Relaxed point defects in WMg3O6 (Ia-3)

Each is one defect in a periodic cell, named by the atoms that it adds and removes. Nearby atoms may have rearranged, and its site needn't be the most stable one. Unless it was free, the lattice is the bulk crystal's, which may come from another functional.

One interstitial Cl atom (ClMg24O48W8, charge +1), loosely relaxed in r2SCAN:
81
Lattice="0 0 -9.5093 0 9.5093 0 9.5093 0 0" pbc="T T T"
Mg 7.02 0.352 -9.417
Mg 2.446 4.372 -9.434
Mg 4.745 2.35 -9.114
Mg 0.004 7.115 -9.075
O 3.107 1.075 -8.358
O 8.281 1.608 -8.444
O 6.409 3.65 -8.372
O 5.892 6.359 -8.398
O 3.67 7.831 -8.352
O 1.122 3.261 -8.334
O 1.683 5.854 -8.338
O 7.873 8.392 -8.347
O 5.817 1.134 -7.861
O 3.667 3.588 -7.888
O 8.419 5.869 -7.88
O 1.075 8.274 -7.713
Mg 5.117 4.775 -7.151
W 2.363 2.368 -7.11
W 7.074 2.401 -7.072
Mg 0.404 4.79 -7.055
W 2.387 7.106 -7.086
W 7.135 7.112 -7.111
Mg 4.374 9.49 -7.094
Mg 9.096 9.465 -7.072
O 1.066 1.15 -6.421
O 8.408 3.586 -6.429
O 5.862 8.348 -6.378
O 3.66 5.85 -6.321
O 7.859 1.093 -5.891
O 5.848 3.134 -5.869
O 6.378 5.833 -5.895
O 3.162 8.39 -5.85
O 3.588 1.626 -5.833
O 1.644 3.624 -5.84
O 1.143 6.326 -5.805
O 8.367 7.852 -5.84
Mg 9.488 2.385 -5.131
Mg 4.761 7.115 -5.111
Mg 2.403 5.155 -4.78
Mg 7.102 9.118 -4.754
Mg 2.388 0.333 -4.739
Mg 7.073 4.416 -4.713
Mg 4.76 2.342 -4.396
Mg 9.499 7.08 -4.371
O 6.259 1.116 -3.681
O 1.146 1.607 -3.682
O 8.321 3.194 -3.72
O 3.113 3.688 -3.625
O 7.889 5.88 -3.617
O 3.64 6.337 -3.64
O 5.895 7.879 -3.646
O 1.64 8.349 -3.582
O 5.789 3.647 -3.228
O 8.42 8.37 -3.174
O 3.612 1.131 -3.105
O 1.114 5.82 -3.094
Mg 0.348 0.035 -2.59
W 2.405 2.476 -2.473
Mg 9.091 4.701 -2.467
W 7.072 2.368 -2.439
Mg 4.447 4.841 -2.44
W 7.16 7.156 -2.362
Mg 5.116 9.458 -2.416
W 2.374 7.058 -2.35
O 8.351 1.189 -1.997
O 1.02 3.443 -1.608
O 5.886 5.915 -1.622
O 3.714 8.288 -1.618
O 1.799 0.75 -1.306
O 7.794 3.74 -1.198
O 6.415 8.447 -1.151
O 5.911 1.659 -1.093
O 3.535 3.014 -1.082
O 3.193 5.753 -1.141
O 8.381 6.434 -1.089
O 1.262 7.692 -0.996
Mg 4.768 7.07 -0.369
Cl 0.576 0.829 -0.098
Mg 9.197 2.922 -0.128
Mg 7.08 5.183 -0.023
Mg 2.61 8.971 -0.012

One interstitial Cl atom (ClMg24O48W8, charge +3), loosely relaxed in r2SCAN:
81
Lattice="0 0 -9.5093 0 9.5093 0 9.5093 0 0" pbc="T T T"
Mg 9.492 7.133 -9.169
Mg 4.732 2.349 -9.149
O 8.462 1.559 -8.504
O 0.988 3.161 -8.515
O 5.945 6.465 -8.54
O 3.613 7.848 -8.452
O 1.608 5.872 -8.375
O 7.89 8.408 -8.353
O 3.149 1.115 -8.275
O 6.362 3.658 -8.222
O 3.521 3.688 -8.098
O 8.402 5.882 -7.91
O 1.101 8.399 -7.922
O 5.893 1.159 -7.824
Mg 4.958 5.097 -7.609
W 2.182 2.482 -7.357
W 7.322 2.284 -7.31
Mg 4.443 9.349 -7.291
W 2.342 7.161 -7.151
Mg 0.337 4.875 -7.081
W 7.148 7.118 -7.132
Mg 9.178 9.403 -7.075
O 1.222 1.183 -6.374
O 8.416 3.57 -6.392
O 3.625 5.927 -6.422
O 5.862 8.318 -6.394
O 1.653 3.71 -6.003
O 6.314 5.728 -6.015
O 3.141 8.505 -5.958
O 7.945 1.073 -5.941
O 3.828 2.135 -5.895
Cl 4.687 3.501 -5.853
O 1.137 6.424 -5.856
O 8.363 7.831 -5.856
O 6.104 2.851 -5.55
Mg 9.495 2.348 -5.087
Mg 4.739 7.11 -5.143
Mg 7.245 4.423 -4.753
Mg 2.321 0.291 -4.691
Mg 2.33 5.143 -4.711
Mg 7.14 9.121 -4.731
Mg 9.504 7.114 -4.344
Mg 4.804 2.222 -3.88
O 1.101 1.572 -3.655
O 7.924 5.855 -3.656
O 3.605 6.359 -3.678
O 5.895 7.834 -3.69
O 8.366 3.113 -3.63
O 3.09 3.603 -3.584
O 1.587 8.347 -3.632
O 6.382 1.046 -3.539
O 3.565 0.997 -3.158
O 1.107 5.846 -3.128
O 8.394 8.361 -3.146
O 5.875 3.604 -3.029
W 2.322 2.341 -2.369
Mg 4.37 4.779 -2.41
Mg 9.12 4.771 -2.372
W 2.364 7.109 -2.389
W 7.129 7.103 -2.408
Mg 0.367 9.443 -2.376
Mg 5.116 9.395 -2.41
W 7.166 2.364 -2.322
O 1.079 3.599 -1.66
O 5.875 5.865 -1.675
O 8.413 1.085 -1.64
O 3.627 8.348 -1.645
O 3.165 5.836 -1.159
O 6.363 8.376 -1.178
O 1.587 1.076 -1.108
O 3.594 3.02 -1.144
O 7.914 3.617 -1.076
O 8.381 6.363 -1.133
O 1.137 7.845 -1.115
O 5.927 1.622 -1.046
Mg 9.506 2.334 -0.522
Mg 4.761 7.147 -0.471
Mg 7.173 0.272 -0.103
Mg 2.298 4.441 -0.13
Mg 7.187 5.147 -0.013
Mg 2.368 9.103 -0.023

One interstitial Cl atom (ClMg24O48W8, atomic moments summing to 0.9 μB), loosely relaxed in r2SCAN:
81
Lattice="0 0 -9.5093 0 9.5093 0 9.5093 0 0" pbc="T T T"
Mg 2.412 4.353 -9.482
Mg 7.105 5.167 -9.487
Cl 0.381 0.339 -9.402
Mg 6.996 0.398 -9.38
Mg 4.753 2.412 -9.126
Mg 0.018 7.123 -9.056
O 8.073 1.918 -8.542
O 3.103 1.072 -8.406
O 1.087 3.138 -8.433
O 6.252 3.739 -8.364
O 5.875 6.421 -8.379
O 3.581 7.843 -8.379
O 1.668 5.799 -8.327
O 7.788 8.471 -8.251
O 3.595 3.597 -7.905
O 8.396 5.918 -7.85
O 5.765 1.157 -7.84
O 0.972 8.135 -7.515
W 2.327 2.336 -7.17
W 7.05 2.443 -7.115
Mg 0.369 4.76 -7.088
Mg 5.065 4.752 -7.112
W 2.371 7.061 -7.067
W 7.088 7.126 -7.082
Mg 4.337 9.488 -7.103
Mg 9.09 9.404 -6.965
O 1.05 1.116 -6.417
O 8.36 3.636 -6.394
O 3.649 5.83 -6.289
O 5.826 8.377 -6.333
O 7.838 1.114 -5.938
O 3.577 1.604 -5.891
O 5.806 3.216 -5.875
O 1.61 3.597 -5.902
O 6.341 5.871 -5.855
O 1.139 6.25 -5.764
O 8.334 7.862 -5.776
O 3.153 8.359 -5.845
Mg 9.484 2.407 -5.155
Mg 4.751 7.122 -5.08
Mg 2.4 0.338 -4.757
Mg 2.408 5.088 -4.782
Mg 7.101 9.138 -4.75
Mg 7.101 4.433 -4.738
Mg 4.765 2.368 -4.445
Mg 0.006 7.088 -4.354
O 6.348 1.138 -3.659
O 1.167 1.646 -3.732
O 8.35 3.227 -3.723
O 3.205 3.632 -3.703
O 7.901 5.906 -3.594
O 3.669 6.287 -3.632
O 5.916 7.903 -3.624
O 1.647 8.357 -3.566
O 3.691 1.111 -3.216
O 5.846 3.666 -3.212
O 1.135 5.809 -3.093
O 8.451 8.402 -3.101
Mg 0.403 0.086 -2.517
W 2.436 2.454 -2.499
W 7.102 2.415 -2.431
Mg 9.102 4.733 -2.439
Mg 4.459 4.793 -2.404
W 2.408 7.041 -2.369
Mg 5.153 9.484 -2.415
W 7.176 7.18 -2.332
O 8.485 1.332 -1.923
O 1.082 3.477 -1.66
O 3.754 8.282 -1.656
O 5.908 5.925 -1.603
O 2.024 0.832 -1.478
O 7.832 3.752 -1.183
O 5.926 1.662 -1.106
O 3.609 3.081 -1.148
O 3.233 5.747 -1.13
O 8.395 6.447 -1.054
O 6.435 8.473 -1.125
O 1.342 7.58 -0.974
Mg 9.303 2.613 -0.365
Mg 4.735 7.053 -0.366
Mg 2.626 9.049 -0.119

One interstitial Cl atom (ClMg24O48W8, charge +2, atomic moments summing to 0.9 μB), loosely relaxed in r2SCAN:
81
Lattice="0 0 -9.5093 0 9.5093 0 9.5093 0 0" pbc="T T T"
Mg 4.662 2.27 -9.168
Mg 0.008 7.111 -9.203
O 8.38 1.599 -8.486
O 5.947 6.437 -8.495
O 3.117 1.048 -8.365
O 1.059 3.083 -8.409
O 1.645 5.828 -8.37
O 3.607 7.817 -8.437
O 7.952 8.447 -8.423
O 6.353 3.702 -8.256
O 3.549 3.588 -8.068
O 8.429 5.921 -7.925
O 1.087 8.364 -7.906
O 5.833 1.198 -7.792
Mg 4.793 5.035 -7.827
W 7.233 2.323 -7.284
W 2.331 2.36 -7.159
Mg 0.378 4.743 -7.157
W 2.32 7.16 -7.175
W 7.186 7.215 -7.214
Mg 4.348 0 -7.123
Mg 9.158 9.478 -7.11
O 5.852 8.33 -6.46
O 1.078 1.127 -6.409
O 8.408 3.588 -6.386
O 3.707 5.939 -6.411
O 7.863 1.098 -5.941
O 3.602 1.664 -5.857
O 1.647 3.655 -5.936
O 1.145 6.373 -5.868
O 8.382 7.902 -5.89
O 3.106 8.421 -5.923
O 6.618 5.9 -5.845
Cl 4.94 4.21 -5.718
O 6.034 2.983 -5.55
Mg 9.499 2.335 -5.116
Mg 4.675 7.203 -5.131
Mg 2.36 0.361 -4.751
Mg 7.375 4.369 -4.775
Mg 2.325 5.119 -4.725
Mg 7.157 9.138 -4.722
Mg 0.026 7.126 -4.367
Mg 4.734 2.183 -4.216
O 1.108 1.572 -3.668
O 3.606 6.355 -3.663
O 5.908 7.835 -3.706
O 6.362 1.044 -3.576
O 8.362 3.078 -3.622
O 3.045 3.623 -3.588
O 7.946 5.826 -3.636
O 1.632 8.37 -3.624
O 8.407 8.341 -3.158
O 3.604 1.05 -3.11
O 1.107 5.859 -3.123
O 5.797 3.515 -2.992
W 2.346 2.336 -2.388
Mg 4.335 4.725 -2.38
W 2.374 7.101 -2.388
W 7.123 7.089 -2.428
Mg 0.369 9.472 -2.391
Mg 5.127 9.474 -2.359
W 7.114 2.362 -2.344
Mg 9.142 4.737 -2.349
O 5.86 5.863 -1.682
O 8.403 1.086 -1.622
O 1.075 3.586 -1.622
O 3.653 8.347 -1.638
O 6.38 8.353 -1.173
O 1.586 1.069 -1.137
O 3.591 3.045 -1.139
O 7.878 3.608 -1.097
O 3.142 5.82 -1.13
O 8.373 6.348 -1.135
O 1.15 7.857 -1.11
O 5.899 1.554 -1.043
Mg 0.031 2.33 -0.453
Mg 4.773 7.172 -0.468
Mg 7.199 0.303 -0.151
Mg 2.288 4.319 -0.077
Mg 2.402 9.115 -0.061
Mg 7.209 5.128 -0.002

One interstitial Cl atom (ClMg48O96W16, charge -1), relaxed in r2SCAN:
161
Lattice="-9.5093 -9.5093 0 -9.5093 0 -9.5093 0 -9.5093 -9.5093" pbc="T T T"
O -13.155 -12.682 -17.891
O -11.502 -10.491 -17.642
O -15.394 -15.444 -17.416
W -16.689 -16.688 -16.691
Mg -13.929 -14.293 -16.652
W -11.963 -11.906 -16.584
Mg -9.944 -9.628 -16.509
O -15.406 -13.151 -15.912
O -8.463 -8.393 -15.934
O -13.264 -10.675 -15.771
O -11.172 -8.404 -15.462
O -15.444 -17.412 -15.397
O -13.151 -15.909 -15.41
O -17.413 -15.393 -15.446
O -12.754 -13.182 -15.36
O -10.7 -11.19 -15.293
Mg -9.518 -7.134 -14.654
Mg -14.288 -11.924 -14.608
Mg -11.924 -14.605 -14.291
Mg -16.648 -13.929 -14.296
Mg -11.933 -9.898 -14.273
Mg -7.119 -9.154 -14.259
Mg -14.293 -16.648 -13.932
Mg -9.503 -11.918 -13.865
O -10.673 -15.764 -13.269
O -12.682 -17.887 -13.159
O -15.908 -15.407 -13.154
O -15.357 -12.755 -13.185
O -8.371 -7.909 -13.19
O -10.62 -6.358 -13.166
O -11.132 -13.128 -13.133
O -13.13 -11.132 -13.133
O -7.868 -10.623 -13.115
O -12.571 -8.388 -13.135
O -13.181 -15.357 -12.758
O -17.888 -13.157 -12.686
O -5.854 -8.397 -12.662
O -8.389 -13.133 -12.576
O -10.591 -10.641 -12.624
W -11.905 -16.582 -11.967
Mg -14.604 -14.288 -11.928
Mg -9.898 -14.272 -11.938
W -16.582 -11.965 -11.907
W -11.874 -11.874 -11.877
W -7.119 -11.888 -11.866
Mg -13.863 -9.504 -11.922
Mg -9.125 -9.512 -11.893
Mg -4.366 -9.499 -11.887
W -7.129 -7.154 -11.901
W -11.863 -7.119 -11.891
Mg -9.863 -4.761 -11.902
O -10.487 -17.635 -11.514
O -8.403 -15.461 -11.173
O -15.291 -10.702 -11.193
O -8.394 -5.905 -11.153
O -13.129 -13.13 -11.136
O -5.831 -10.646 -11.112
O -10.589 -8.354 -11.138
O -11.188 -15.29 -10.704
O -15.765 -13.266 -10.677
O -7.881 -8.428 -10.666
O -6.359 -13.163 -10.624
O -10.641 -12.62 -10.594
O -8.354 -11.135 -10.593
O -12.622 -10.59 -10.645
O -3.088 -10.554 -10.626
O -13.111 -7.866 -10.626
O -3.557 -7.845 -10.617
O -5.884 -6.444 -10.631
O -11.108 -5.83 -10.648
O -10.624 -3.083 -10.557
O -17.637 -11.512 -10.491
Mg -9.632 -16.501 -9.946
Mg -14.27 -11.933 -9.901
Mg -4.76 -11.897 -9.866
Mg -9.505 -7.127 -9.894
Mg -16.505 -9.946 -9.63
Mg -7.134 -14.652 -9.523
Mg -11.918 -13.863 -9.507
Mg -7.128 -9.892 -9.509
Mg -11.89 -9.126 -9.515
Mg -7.099 -5.154 -9.517
Mg -11.882 -4.366 -9.501
Mg -2.513 -9.074 -9.39
Mg -14.257 -7.119 -9.157
Mg -9.512 -11.889 -9.129
Mg -4.747 -7.083 -9.122
Mg -9.393 -2.507 -9.074
O -8.396 -15.928 -8.464
O -1.383 -7.508 -8.532
O -7.908 -13.186 -8.375
O -13.132 -12.574 -8.392
O -15.458 -11.17 -8.406
O -5.905 -11.149 -8.398
O -11.135 -10.59 -8.357
O -15.932 -8.462 -8.397
O -6.397 -8.426 -8.38
O -10.663 -7.882 -8.431
O -8.377 -6.395 -8.429
O -12.659 -5.855 -8.399
O -3.253 -5.752 -8.346
O -7.826 -3.726 -8.319
O -10.622 -13.112 -7.871
O -8.427 -10.663 -7.885
O -13.187 -8.372 -7.912
O -5.889 -5.887 -7.888
O -3.727 -8.318 -7.832
O -10.613 -3.561 -7.849
O -8.53 -1.382 -7.511
W -11.898 -7.13 -7.157
Mg -9.154 -14.258 -7.124
W -11.887 -11.864 -7.122
W -7.154 -11.898 -7.133
Mg -14.651 -9.521 -7.139
Mg -9.892 -9.505 -7.131
Mg -5.155 -9.514 -7.103
W -7.143 -7.144 -7.146
W -2.436 -7.053 -7.115
Mg -9.119 -4.749 -7.088
Mg -4.412 -4.728 -7.096
W -7.113 -2.436 -7.056
O -13.162 -10.621 -6.362
O -8.427 -8.375 -6.4
O -10.629 -5.886 -6.447
O -1.13 -5.862 -6.338
O -5.835 -3.66 -6.265
O -8.396 -12.658 -5.858
O -6.443 -10.629 -5.888
O -11.15 -8.395 -5.908
O -5.887 -7.885 -5.893
O -7.885 -5.888 -5.89
O -3.108 -3.611 -5.869
O -6.334 -1.129 -5.864
O -10.645 -11.109 -5.833
O -3.661 -6.262 -5.838
O -8.342 -3.252 -5.754
Mg -9.513 -7.099 -5.157
Mg -4.724 -2.368 -5.091
Mg -11.897 -9.864 -4.762
Mg -7.082 -9.12 -4.749
Mg -2.369 -5.088 -4.727
Mg -7.092 -4.413 -4.732
Mg -9.497 -11.882 -4.369
Mg -4.729 -7.093 -4.416
O -8.316 -7.828 -3.73
O -6.261 -5.836 -3.664
O -7.847 -10.615 -3.561
O -1.605 -3.623 -3.575
O -5.866 -3.109 -3.613
O -3.574 -1.604 -3.626
O -5.75 -8.344 -3.259
O -10.556 -10.622 -3.089
O -3.61 -5.866 -3.112
Mg -9.072 -9.389 -2.515
W -7.052 -7.113 -2.439
Mg -5.088 -4.725 -2.372
W -2.329 -2.329 -2.331
O -3.624 -3.573 -1.608
O -7.499 -8.532 -1.388
O -5.86 -6.334 -1.133
Cl -9.501 -9.5 -0.002
